Relaxed structures from a DFT study of interstitial C at the 1/2⟨110⟩ edge dislocation in Ir (Fm-3m)

They can include metastable forms and reference structures, such as a clean host or a free molecule. Learned potentials proposed many of the starting structures, and made any amorphous part.

The defect in the perfect supercell (CIr288), relaxed in PBEsol with the first 44 atoms held:
289
Lattice="21.6691 0 0 10.8345 19.9043 0 0 0 9.383" pbc="T T T"
Ir 8.126 0 0
Ir 13.543 6.635 0
Ir 24.378 6.635 0
Ir 18.96 13.27 0
Ir 6.772 2.212 0.782
Ir 9.48 2.212 0.782
Ir 17.606 8.846 0.782
Ir 20.315 8.846 0.782
Ir 5.417 4.423 1.564
Ir 8.126 4.423 1.564
Ir 10.835 4.423 1.564
Ir 18.96 11.058 1.564
Ir 18.96 17.693 1.564
Ir 8.126 2.212 3.128
Ir 16.252 8.846 3.128
Ir 18.96 8.846 3.128
Ir 21.669 8.846 3.128
Ir 18.96 15.481 3.128
Ir 6.772 4.423 3.91
Ir 9.48 4.423 3.91
Ir 17.606 11.058 3.91
Ir 20.315 11.058 3.91
Ir 8.126 0 4.692
Ir 13.543 6.635 4.692
Ir 24.378 6.635 4.692
Ir 18.96 13.27 4.692
Ir 6.772 2.212 5.473
Ir 9.48 2.212 5.473
Ir 17.606 8.846 5.473
Ir 20.315 8.846 5.473
Ir 5.417 4.423 6.255
Ir 8.126 4.423 6.255
Ir 10.835 4.423 6.255
Ir 18.96 11.058 6.255
Ir 18.96 17.693 6.255
Ir 8.126 2.212 7.819
Ir 16.252 8.846 7.819
Ir 18.96 8.846 7.819
Ir 21.669 8.846 7.819
Ir 18.96 15.481 7.819
Ir 6.772 4.423 8.601
Ir 9.48 4.423 8.601
Ir 17.606 11.058 8.601
Ir 20.315 11.058 8.601
Ir 0.008 0.009 -0.001
Ir 2.713 0.003 0
Ir 5.42 0.001 0
Ir 10.832 0.001 0
Ir 13.538 0.003 0.001
Ir 16.244 0.01 0
Ir 5.417 6.633 0.001
Ir 8.126 6.632 0.002
Ir 10.834 6.633 0.001
Ir 8.125 13.257 0.003
Ir 10.841 13.26 0
Ir 13.548 13.266 -0.001
Ir 16.254 13.269 0
Ir 21.666 13.268 0
Ir 24.372 13.266 0
Ir 27.078 13.261 0.001
Ir 1.357 2.216 0.781
Ir 4.064 2.213 0.781
Ir 12.187 2.213 0.781
Ir 14.894 2.216 0.781
Ir 17.604 2.219 0.78
Ir 20.318 2.218 0.78
Ir 6.77 8.84 0.784
Ir 9.48 8.84 0.785
Ir 12.191 8.841 0.782
Ir 14.899 8.845 0.781
Ir 23.022 8.845 0.782
Ir 25.729 8.841 0.782
Ir 9.494 15.48 0.776
Ir 12.2 15.478 0.777
Ir 14.902 15.48 0.782
Ir 17.607 15.481 0.782
Ir 20.313 15.481 0.782
Ir 23.018 15.48 0.783
Ir 25.721 15.479 0.777
Ir 28.427 15.48 0.778
Ir 29.794 17.709 1.532
Ir 2.71 4.424 1.563
Ir 13.542 4.424 1.564
Ir 16.251 4.426 1.562
Ir 18.961 4.428 1.561
Ir 21.67 4.427 1.562
Ir 8.126 11.046 1.563
Ir 10.837 11.051 1.563
Ir 13.546 11.054 1.563
Ir 16.253 11.057 1.564
Ir 21.668 11.057 1.564
Ir 24.375 11.054 1.564
Ir 27.084 11.051 1.562
Ir 10.845 17.695 1.553
Ir 13.553 17.694 1.562
Ir 16.255 17.693 1.564
Ir 21.665 17.693 1.565
Ir 24.368 17.695 1.562
Ir 27.075 17.695 1.553
Ir 1.361 0.005 2.344
Ir 4.066 0.002 2.345
Ir 6.773 0.001 2.346
Ir 9.479 0.001 2.346
Ir 12.185 0.002 2.345
Ir 14.89 0.005 2.345
Ir 17.605 0.016 2.338
Ir 20.315 0.016 2.337
Ir 4.062 6.633 2.346
Ir 6.771 6.632 2.348
Ir 9.48 6.632 2.348
Ir 12.189 6.634 2.346
Ir 14.898 6.634 2.345
Ir 17.606 6.636 2.344
Ir 20.315 6.636 2.344
Ir 23.023 6.634 2.345
Ir 9.489 13.253 2.344
Ir 12.197 13.26 2.344
Ir 14.901 13.267 2.345
Ir 17.607 13.269 2.346
Ir 20.313 13.269 2.346
Ir 23.019 13.268 2.345
Ir 25.723 13.261 2.344
Ir 28.43 13.253 2.344
Ir 29.795 15.417 3.043
Ir 2.711 2.214 3.127
Ir 5.418 2.212 3.128
Ir 10.833 2.212 3.128
Ir 13.54 2.214 3.127
Ir 16.248 2.22 3.126
Ir 18.961 2.223 3.123
Ir 21.673 2.22 3.126
Ir 5.415 8.842 3.128
Ir 8.126 8.841 3.129
Ir 10.836 8.842 3.129
Ir 13.546 8.843 3.127
Ir 24.375 8.842 3.127
Ir 10.872 15.466 3.11
Ir 13.558 15.48 3.128
Ir 16.256 15.481 3.127
Ir 21.664 15.481 3.128
Ir 24.363 15.479 3.129
Ir 27.048 15.467 3.11
Ir 4.064 4.424 3.909
Ir 12.188 4.424 3.91
Ir 14.896 4.426 3.909
Ir 17.605 4.427 3.908
Ir 20.315 4.428 3.908
Ir 23.025 4.426 3.909
Ir 6.767 11.046 3.908
Ir 9.484 11.047 3.908
Ir 12.193 11.052 3.911
Ir 14.899 11.056 3.909
Ir 23.021 11.056 3.909
Ir 25.727 11.053 3.911
Ir 12.209 17.692 3.911
Ir 14.905 17.695 3.908
Ir 17.609 17.693 3.91
Ir 20.312 17.693 3.909
Ir 23.015 17.695 3.909
Ir 25.71 17.693 3.912
Ir 28.362 17.756 3.868
Ir 31.228 17.757 3.866
Ir 0.01 0.016 4.697
Ir 2.717 0.005 4.691
Ir 5.42 0.001 4.691
Ir 10.831 0.001 4.691
Ir 13.534 0.005 4.691
Ir 16.241 0.016 4.696
Ir 18.961 0.045 4.691
Ir 5.417 6.633 4.693
Ir 8.126 6.632 4.693
Ir 10.835 6.633 4.693
Ir 16.251 6.636 4.69
Ir 18.96 6.637 4.69
Ir 21.67 6.636 4.69
Ir 8.125 13.225 4.692
Ir 10.845 13.254 4.687
Ir 13.551 13.264 4.691
Ir 16.255 13.269 4.692
Ir 21.666 13.268 4.692
Ir 24.369 13.265 4.691
Ir 27.076 13.254 4.686
C 29.794 16.587 4.691
Ir 1.359 2.217 5.472
Ir 4.065 2.214 5.474
Ir 12.187 2.214 5.474
Ir 14.893 2.217 5.472
Ir 17.602 2.223 5.475
Ir 20.32 2.224 5.475
Ir 6.771 8.842 5.475
Ir 9.481 8.842 5.475
Ir 12.19 8.844 5.474
Ir 14.898 8.846 5.473
Ir 23.023 8.846 5.474
Ir 25.73 8.844 5.474
Ir 9.557 15.418 5.515
Ir 28.361 15.417 5.516
Ir 12.21 15.481 5.471
Ir 14.905 15.479 5.474
Ir 17.609 15.481 5.474
Ir 20.311 15.481 5.473
Ir 23.016 15.479 5.475
Ir 25.711 15.481 5.472
Ir 2.711 4.427 6.256
Ir 13.541 4.427 6.256
Ir 16.25 4.427 6.254
Ir 18.961 4.429 6.254
Ir 21.671 4.428 6.255
Ir 8.125 11.046 6.26
Ir 10.838 11.049 6.257
Ir 27.082 11.049 6.257
Ir 13.546 11.055 6.256
Ir 16.253 11.057 6.255
Ir 21.668 11.057 6.256
Ir 24.375 11.055 6.256
Ir 10.873 17.706 6.273
Ir 13.558 17.694 6.254
Ir 16.256 17.693 6.256
Ir 21.664 17.693 6.256
Ir 24.363 17.694 6.255
Ir 27.048 17.708 6.273
Ir 29.794 17.757 6.34
Ir 1.363 0.009 7.039
Ir 4.067 0.002 7.038
Ir 6.773 0.001 7.038
Ir 9.479 0 7.037
Ir 12.185 0.002 7.038
Ir 14.889 0.009 7.039
Ir 17.596 0.016 7.039
Ir 20.325 0.016 7.039
Ir 4.064 6.635 7.038
Ir 6.771 6.633 7.039
Ir 9.48 6.633 7.039
Ir 12.188 6.635 7.038
Ir 14.897 6.636 7.037
Ir 17.606 6.637 7.035
Ir 20.315 6.637 7.035
Ir 23.024 6.637 7.037
Ir 9.481 13.254 7.045
Ir 12.195 13.264 7.038
Ir 14.9 13.267 7.038
Ir 17.607 13.269 7.037
Ir 20.314 13.269 7.037
Ir 23.02 13.268 7.038
Ir 25.725 13.264 7.039
Ir 28.44 13.253 7.045
Ir 2.712 2.216 7.819
Ir 5.418 2.213 7.819
Ir 10.833 2.212 7.819
Ir 13.54 2.215 7.82
Ir 16.25 2.218 7.82
Ir 18.96 2.223 7.82
Ir 21.672 2.219 7.82
Ir 5.417 8.843 7.821
Ir 8.126 8.842 7.822
Ir 10.835 8.843 7.821
Ir 13.544 8.845 7.819
Ir 24.377 8.846 7.82
Ir 10.846 15.479 7.83
Ir 13.553 15.479 7.821
Ir 16.255 15.481 7.819
Ir 21.666 15.48 7.819
Ir 24.367 15.48 7.821
Ir 27.075 15.479 7.83
Ir 29.795 15.465 7.851
Ir 4.064 4.425 8.601
Ir 12.187 4.425 8.602
Ir 14.895 4.428 8.601
Ir 17.606 4.429 8.598
Ir 20.316 4.43 8.598
Ir 23.026 4.428 8.601
Ir 6.768 11.051 8.603
Ir 9.482 11.051 8.603
Ir 12.192 11.053 8.602
Ir 14.899 11.056 8.601
Ir 23.022 11.057 8.602
Ir 25.729 11.054 8.602
Ir 12.2 17.695 8.606
Ir 14.902 17.694 8.6
Ir 17.607 17.693 8.601
Ir 20.313 17.693 8.601
Ir 23.018 17.694 8.601
Ir 25.72 17.696 8.606
Ir 28.427 17.694 8.606
Ir 31.163 17.694 8.605
Ir 18.961 0.012 9.38
Ir 16.252 6.636 9.382
Ir 18.96 6.637 9.381
Ir 21.669 6.636 9.382
